Relaxed crystal structures

Bi2MgPtO6 (P21/c), relaxed in HSE06:
{"group": "P2_1/n", "cell": {"a": 5.52, "b": 5.779, "c": 7.889, "beta": 91.56}, "sites": [["Bi", "4e", 0.9955, 0.0712, 0.2241], ["Mg", "2c", 0, 0.5, 0], ["Pt", "2b", 0.5, 0, 0], ["O", "4e", 0.089, 0.4578, 0.2574], ["O", "4e", 0.7187, 0.2691, 0.061], ["O", "4e", 0.6879, 0.3205, 0.4817]]}

Bi2AlRhO6 (R3), relaxed in HSE06:
{"group": "R3", "cell": {"a": 5.493, "c": 13.474}, "sites": [["Bi", "3a", 0, 0, 0], ["Bi", "3a", 0, 0, 0.4972], ["Al", "3a", 0, 0, 0.223], ["Rh", "3a", 0, 0, 0.719], ["O", "9b", 0.4393, 0.0046, 0.9577], ["O", "9b", 0.9711, 0.5531, 0.4613]]}

NaBiNiWO6 (R3), relaxed in HSE06:
{"group": "R3", "cell": {"a": 5.482, "c": 13.741}, "sites": [["Bi", "3a", 0, 0, 0], ["Na", "3a", 0, 0, 0.4887], ["Ni", "3a", 0, 0, 0.2239], ["W", "3a", 0, 0, 0.7194], ["O", "9b", 0.4317, 0.0191, 0.9693], ["O", "9b", 1.0016, 0.5688, 0.4586]]}

NaBiNiTeO6 (R3), relaxed in HSE06:
{"group": "R3", "cell": {"a": 5.515, "c": 13.765}, "sites": [["Bi", "3a", 0, 0, 0], ["Na", "3a", 0, 0, 0.4864], ["Ni", "3a", 0, 0, 0.2261], ["Te", "3a", 0, 0, 0.7177], ["O", "9b", 0.434, 0.0195, 0.9693], ["O", "9b", 0.9981, 0.568, 0.457]]}

SrBiNiTaO6 (R3), relaxed in HSE06:
{"group": "R3", "cell": {"a": 5.62, "c": 14.007}, "sites": [["Bi", "3a", 0, 0, 0], ["Sr", "3a", 0, 0, 0.4744], ["Ni", "3a", 0, 0, 0.2191], ["Ta", "3a", 0, 0, 0.7111], ["O", "9b", 0.4323, 0.0122, 0.9636], ["O", "9b", 0.9905, 0.5514, 0.4527]]}

SrBiNiTaO6 (Pc), relaxed in HSE06:
{"group": "Pn", "cell": {"a": 5.56, "b": 5.729, "c": 8.018, "beta": 90.05}, "sites": [["Bi", "2a", 0.015, 0.8236, 0.235], ["Sr", "2a", 0.0157, 0.7207, 0.7686], ["Ni", "2a", 0.0056, 0.2566, 0.0169], ["Ta", "2a", 0.5085, 0.7337, 0.0244], ["O", "2a", 0.0617, 0.2097, 0.2827], ["O", "2a", 0.9288, 0.2638, 0.7669], ["O", "2a", 0.7253, 0.0143, 0.0695], ["O", "2a", 0.3019, 0.4713, 0.9904], ["O", "2a", 0.7082, 0.0548, 0.51], ["O", "2a", 0.2934, 0.4548, 0.5573]]}

CaBiNiTaO6 (Pc), relaxed in HSE06:
{"group": "Pn", "cell": {"a": 5.443, "b": 5.681, "c": 7.821, "beta": 89.55}, "sites": [["Bi", "2a", 0.008, 0.7866, 0.24], ["Ca", "2a", 0.031, 0.6927, 0.7445], ["Ni", "2a", 0.0156, 0.2486, -0.0017], ["Ta", "2a", 0.5152, 0.7546, -0.0077], ["O", "2a", 0.1099, 0.2292, 0.2543], ["O", "2a", 0.9116, 0.2917, 0.7425], ["O", "2a", 0.7044, 0.035, 0.0506], ["O", "2a", 0.3301, 0.4532, 0.9455], ["O", "2a", 0.7123, 0.0678, 0.4587], ["O", "2a", 0.3118, 0.4469, 0.5512]]}

NaBiNiTeO6 (Pc), relaxed in HSE06:
{"group": "Pn", "cell": {"a": 5.422, "b": 5.638, "c": 7.787, "beta": 89.77}, "sites": [["Bi", "2a", 0.008, 0.8113, 0.24], ["Na", "2a", 0.0185, 0.7125, 0.7555], ["Ni", "2a", 0.0117, 0.2628, 0.0071], ["Te", "2a", 0.5099, 0.7382, 0.0102], ["O", "2a", 0.0851, 0.2196, 0.2713], ["O", "2a", 0.921, 0.284, 0.7513], ["O", "2a", 0.7075, 0.015, 0.0612], ["O", "2a", 0.3259, 0.4602, 0.9659], ["O", "2a", 0.713, 0.0702, 0.4884], ["O", "2a", 0.3018, 0.4446, 0.5531]]}

NaBiNiWO6 (Pc), relaxed in r2SCANh:
{"group": "Pn", "cell": {"a": 5.43, "b": 5.654, "c": 7.739, "beta": 89.51}, "sites": [["Bi", "2a", 0.008, 0.8368, 0.24], ["Na", "2a", 0.0177, 0.7314, 0.7661], ["Ni", "2a", 0.01, 0.2551, 0.014], ["W", "2a", 0.5117, 0.7185, 0.0226], ["O", "2a", 0.0777, 0.2188, 0.2802], ["O", "2a", 0.9383, 0.2724, 0.7608], ["O", "2a", 0.7242, 0.0104, 0.0678], ["O", "2a", 0.3108, 0.4678, 0.9826], ["O", "2a", 0.7209, 0.0609, 0.4999], ["O", "2a", 0.2944, 0.4577, 0.5527]]}

CaBiNiSbO6 (Pc), relaxed in HSE06:
{"group": "Pn", "cell": {"a": 5.45, "b": 5.696, "c": 7.822, "beta": 89.69}, "sites": [["Bi", "2a", 0.008, 0.8061, 0.24], ["Ca", "2a", 0.0273, 0.6948, 0.7551], ["Ni", "2a", 0.0131, 0.2531, 0.0061], ["Sb", "2a", 0.5113, 0.7458, 1.0061], ["O", "2a", 0.1061, 0.2162, 0.2644], ["O", "2a", 0.9128, 0.2904, 0.7518], ["O", "2a", 0.7039, 0.0299, 0.0658], ["O", "2a", 0.3232, 0.4587, 0.9566], ["O", "2a", 0.7013, 0.0725, 0.4773], ["O", "2a", 0.3076, 0.4467, 0.556]]}

NaBiNiWO6 (P21), relaxed in r2SCANh:
{"group": "P2_1", "cell": {"a": 5.38, "b": 5.508, "c": 7.871, "beta": 90}, "sites": [["Bi", "2a", 0.7503, 0.06, 0.999], ["Na", "2a", 0.7582, 0.9695, 0.4994], ["Ni", "2a", 0.75, 0.5036, 0.7482], ["W", "2a", 0.2495, -0.0005, 0.7258], ["O", "2a", 0.8364, 0.4698, 0.004], ["O", "2a", 0.6769, 0.5211, 0.4957], ["O", "2a", 0.4474, 0.2721, 0.7967], ["O", "2a", 0.0658, 0.7077, 0.7189], ["O", "2a", 0.4696, 0.2994, 0.2045], ["O", "2a", 0.0401, 0.6864, 0.2777]]}

NaBiNiTeO6 (P21), relaxed in r2SCANh:
{"group": "P2_1", "cell": {"a": 5.455, "b": 5.55, "c": 7.801, "beta": 89.68}, "sites": [["Bi", "2a", 0.7447, 0.06, 0.9902], ["Na", "2a", 0.7522, 0.9719, 0.5018], ["Ni", "2a", 0.7541, 0.5086, 0.7359], ["Te", "2a", 0.2499, -0.001, 0.7386], ["O", "2a", 0.8234, 0.4746, 0.0083], ["O", "2a", 0.6684, 0.5388, 0.4903], ["O", "2a", 0.459, 0.2675, 0.8032], ["O", "2a", 0.07, 0.7068, 0.7176], ["O", "2a", 0.4699, 0.2962, 0.2031], ["O", "2a", 0.0448, 0.6858, 0.2698]]}

AgBiNiTeO6 (Pc), relaxed in r2SCANh:
{"group": "Pn", "cell": {"a": 5.452, "b": 5.636, "c": 7.848, "beta": 89.88}, "sites": [["Bi", "2a", 0.008, 0.8118, 0.24], ["Ag", "2a", 0.0122, 0.731, 0.7569], ["Ni", "2a", 0.0085, 0.265, 0.0075], ["Te", "2a", 0.5069, 0.7361, 0.0124], ["O", "2a", 0.0708, 0.22, 0.2727], ["O", "2a", 0.9213, 0.2783, 0.7531], ["O", "2a", 0.7107, 0.0125, 0.0573], ["O", "2a", 0.3206, 0.4602, 0.9694], ["O", "2a", 0.7132, 0.065, 0.4957], ["O", "2a", 0.2995, 0.4446, 0.5524]]}

KBiNiTeO6 (Pc), relaxed in r2SCANh:
{"group": "Pn", "cell": {"a": 5.515, "b": 5.678, "c": 7.978, "beta": 90.19}, "sites": [["Bi", "2a", 0.008, 0.8151, 0.24], ["K", "2a", 0.004, 0.7351, 0.7693], ["Ni", "2a", 0.0005, 0.2673, 0.0166], ["Te", "2a", 0.5006, 0.7402, 0.026], ["O", "2a", 0.0284, 0.2105, 0.2874], ["O", "2a", 0.9323, 0.2583, 0.7649], ["O", "2a", 0.7266, 0.9984, 0.0569], ["O", "2a", 0.2976, 0.4785, 0.9934], ["O", "2a", 0.7194, 0.0451, 0.5241], ["O", "2a", 0.2827, 0.4515, 0.5552]]}

YBiFeCrO6 (Pc), relaxed in HSE06:
{"group": "Pn", "cell": {"a": 5.328, "b": 5.591, "c": 7.648, "beta": 90.04}, "sites": [["Bi", "2a", 0.99, 0.7983, 0.248], ["Y", "2a", 0.0165, 0.6828, 0.7461], ["Fe", "2a", -0.0027, 0.2429, -0.0017], ["Cr", "2a", 0.4966, 0.7533, -0.0062], ["O", "2a", 0.1065, 0.2245, 0.2471], ["O", "2a", 0.9008, 0.2887, 0.7427], ["O", "2a", 0.6781, 0.0595, 0.0442], ["O", "2a", 0.296, 0.4601, 0.9427], ["O", "2a", 0.6862, 0.0596, 0.443], ["O", "2a", 0.291, 0.454, 0.5465]]}
